Relaxed structures from a DFT study of CH2CHCH adsorbed on Al/Ir-terminated IrAl(110)

They can include metastable forms and reference structures, such as a clean host or a free molecule. Learned potentials proposed many of the starting structures, and made any amorphous part.

A slab (Al32C3H4Ir32), relaxed in rev-vdW-DF2 with the first 32 atoms held:
71
Lattice="10.4141 0 0 -3.4714 9.8185 0 0 0 22.5" pbc="T T F"
Ir 0.868 1.227 6
Al 3.471 1.227 6
Ir 6.075 1.227 6
Al 8.678 1.227 6
Al 0 3.682 6
Ir 2.603 3.682 6
Al 5.207 3.682 6
Ir 7.81 3.682 6
Ir -0.868 6.136 6
Al 1.736 6.136 6
Ir 4.339 6.136 6
Al 6.943 6.136 6
Al -1.736 8.591 6
Ir 0.868 8.591 6
Al 3.471 8.591 6
Ir 6.075 8.591 6
Al 0 0 8.126
Ir 2.603 0 8.126
Al 5.207 0 8.126
Ir 7.81 0 8.126
Ir -0.868 2.455 8.126
Al 1.736 2.455 8.126
Ir 4.339 2.455 8.126
Al 6.943 2.455 8.126
Al -1.736 4.909 8.126
Ir 0.868 4.909 8.126
Al 3.471 4.909 8.126
Ir 6.075 4.909 8.126
Ir -2.603 7.364 8.126
Al 0 7.364 8.126
Ir 2.603 7.364 8.126
Al 5.207 7.364 8.126
Ir 0.867 1.226 10.201
Ir 6.055 1.249 10.218
Ir 2.624 3.654 10.213
Ir 7.786 3.692 10.209
Ir -0.867 6.14 10.194
Ir 4.373 6.123 10.204
Ir 0.864 8.588 10.19
Ir 6.081 8.595 10.194
Al 3.463 1.225 10.301
Al 8.674 1.232 10.28
Al -0.001 3.68 10.261
Al 5.204 3.688 10.315
Al 1.745 6.126 10.274
Al 6.955 6.152 10.289
Al -1.733 8.597 10.257
Al 3.473 8.587 10.254
Ir 9.53 2.485 12.273
Ir 0.842 4.897 12.273
Ir -2.579 7.411 12.275
Ir 2.611 7.371 12.267
Ir -0.889 9.79 12.284
Ir 4.307 9.807 12.263
Ir 4.325 2.518 12.389
Ir 6.049 4.949 12.37
Al 1.706 9.792 12.417
Al 10.385 0.029 12.517
Al 1.727 2.445 12.527
Al 3.42 4.932 12.483
Al 8.662 4.93 12.463
Al 0.014 7.35 12.53
Al 5.214 7.391 12.492
Al 6.972 2.435 12.607
C 5.297 2.227 14.203
C 6.349 4.525 14.472
H 5.182 1.27 14.733
C 6.12 3.112 14.859
H 7.283 4.906 14.913
H 5.542 5.148 14.903
H 6.582 2.777 15.799

A slab (Al32C3H4Ir32), relaxed in rev-vdW-DF2 with the first 32 atoms held:
71
Lattice="10.4141 0 0 -3.4714 9.8185 0 0 0 22.5" pbc="T T F"
Ir 0.868 1.227 6
Al 3.471 1.227 6
Ir 6.075 1.227 6
Al 8.678 1.227 6
Al 0 3.682 6
Ir 2.603 3.682 6
Al 5.207 3.682 6
Ir 7.81 3.682 6
Ir -0.868 6.136 6
Al 1.736 6.136 6
Ir 4.339 6.136 6
Al 6.943 6.136 6
Al -1.736 8.591 6
Ir 0.868 8.591 6
Al 3.471 8.591 6
Ir 6.075 8.591 6
Al 0 0 8.126
Ir 2.603 0 8.126
Al 5.207 0 8.126
Ir 7.81 0 8.126
Ir -0.868 2.455 8.126
Al 1.736 2.455 8.126
Ir 4.339 2.455 8.126
Al 6.943 2.455 8.126
Al -1.736 4.909 8.126
Ir 0.868 4.909 8.126
Al 3.471 4.909 8.126
Ir 6.075 4.909 8.126
Ir -2.603 7.364 8.126
Al 0 7.364 8.126
Ir 2.603 7.364 8.126
Al 5.207 7.364 8.126
Ir 0.866 1.229 10.197
Ir 6.084 1.223 10.2
Ir 2.568 3.708 10.233
Ir 7.816 3.676 10.198
Ir -0.841 6.106 10.222
Ir 4.297 6.172 10.226
Ir 0.914 8.575 10.209
Ir 6.076 8.595 10.193
Al 3.473 1.223 10.252
Al 8.68 1.224 10.261
Al -0.008 3.662 10.312
Al 5.211 3.677 10.28
Al 1.721 6.132 10.293
Al 6.937 6.135 10.254
Al -1.73 8.592 10.271
Al 3.484 8.617 10.292
Ir 2.626 0.014 12.265
Ir 7.849 0.021 12.294
Ir 4.333 2.402 12.272
Ir 9.518 2.394 12.296
Ir 6.098 4.926 12.274
Ir 7.815 7.336 12.261
Al 3.568 4.807 12.424
Ir 0.874 4.924 12.44
Ir 2.562 7.298 12.42
Al -0.042 7.423 12.415
Al 1.718 2.42 12.486
Al 6.92 2.457 12.539
Al 8.664 4.874 12.467
Al 5.248 7.394 12.463
Al -3.431 9.791 12.543
Al 1.758 9.794 12.512
C 2.789 6.336 14.138
C 1.853 5.256 14.454
C 0.422 5.459 14.496
H 0.068 6.481 14.694
H 3.641 6.431 14.83
H 2.238 4.393 15.017
H -0.157 4.706 15.04

A slab (Al32C3H4Ir32), relaxed in rev-vdW-DF2 with the first 32 atoms held:
71
Lattice="10.4141 0 0 -3.4714 9.8185 0 0 0 22.5" pbc="T T F"
Ir 0.868 1.227 6
Al 3.471 1.227 6
Ir 6.075 1.227 6
Al 8.678 1.227 6
Al 0 3.682 6
Ir 2.603 3.682 6
Al 5.207 3.682 6
Ir 7.81 3.682 6
Ir -0.868 6.136 6
Al 1.736 6.136 6
Ir 4.339 6.136 6
Al 6.943 6.136 6
Al -1.736 8.591 6
Ir 0.868 8.591 6
Al 3.471 8.591 6
Ir 6.075 8.591 6
Al 0 0 8.126
Ir 2.603 0 8.126
Al 5.207 0 8.126
Ir 7.81 0 8.126
Ir -0.868 2.455 8.126
Al 1.736 2.455 8.126
Ir 4.339 2.455 8.126
Al 6.943 2.455 8.126
Al -1.736 4.909 8.126
Ir 0.868 4.909 8.126
Al 3.471 4.909 8.126
Ir 6.075 4.909 8.126
Ir -2.603 7.364 8.126
Al 0 7.364 8.126
Ir 2.603 7.364 8.126
Al 5.207 7.364 8.126
Ir 0.865 1.23 10.194
Ir 6.078 1.226 10.206
Ir 2.601 3.68 10.205
Ir 7.768 3.708 10.216
Ir -0.87 6.139 10.195
Ir 4.33 6.131 10.22
Ir 0.914 8.57 10.216
Ir 6.076 8.6 10.192
Al 3.473 1.214 10.255
Al 8.674 1.242 10.264
Al -0.023 3.668 10.259
Al 5.201 3.679 10.309
Al 1.736 6.131 10.286
Al 6.94 6.145 10.278
Al -1.716 8.606 10.259
Al 3.478 8.595 10.297
Ir 0.804 4.873 12.25
Ir 2.617 0.012 12.272
Ir 7.836 0.035 12.285
Ir 4.308 2.396 12.28
Ir 9.525 2.447 12.279
Ir -2.577 7.409 12.252
Ir 6.098 4.972 12.359
Ir 2.567 7.313 12.381
Al 5.213 7.42 12.396
Al 0.029 0.031 12.543
Al 1.698 2.426 12.535
Al 6.92 2.479 12.512
Al 3.456 4.801 12.495
Al 8.666 4.905 12.512
Al -0.017 7.386 12.484
Al 1.749 9.778 12.54
C 2.914 6.234 14.135
C 5.428 5.777 14.319
H 5.732 6.832 14.518
C 4.003 5.603 14.698
H 1.98 6.019 14.672
H 6.091 5.186 14.964
H 3.815 4.944 15.557
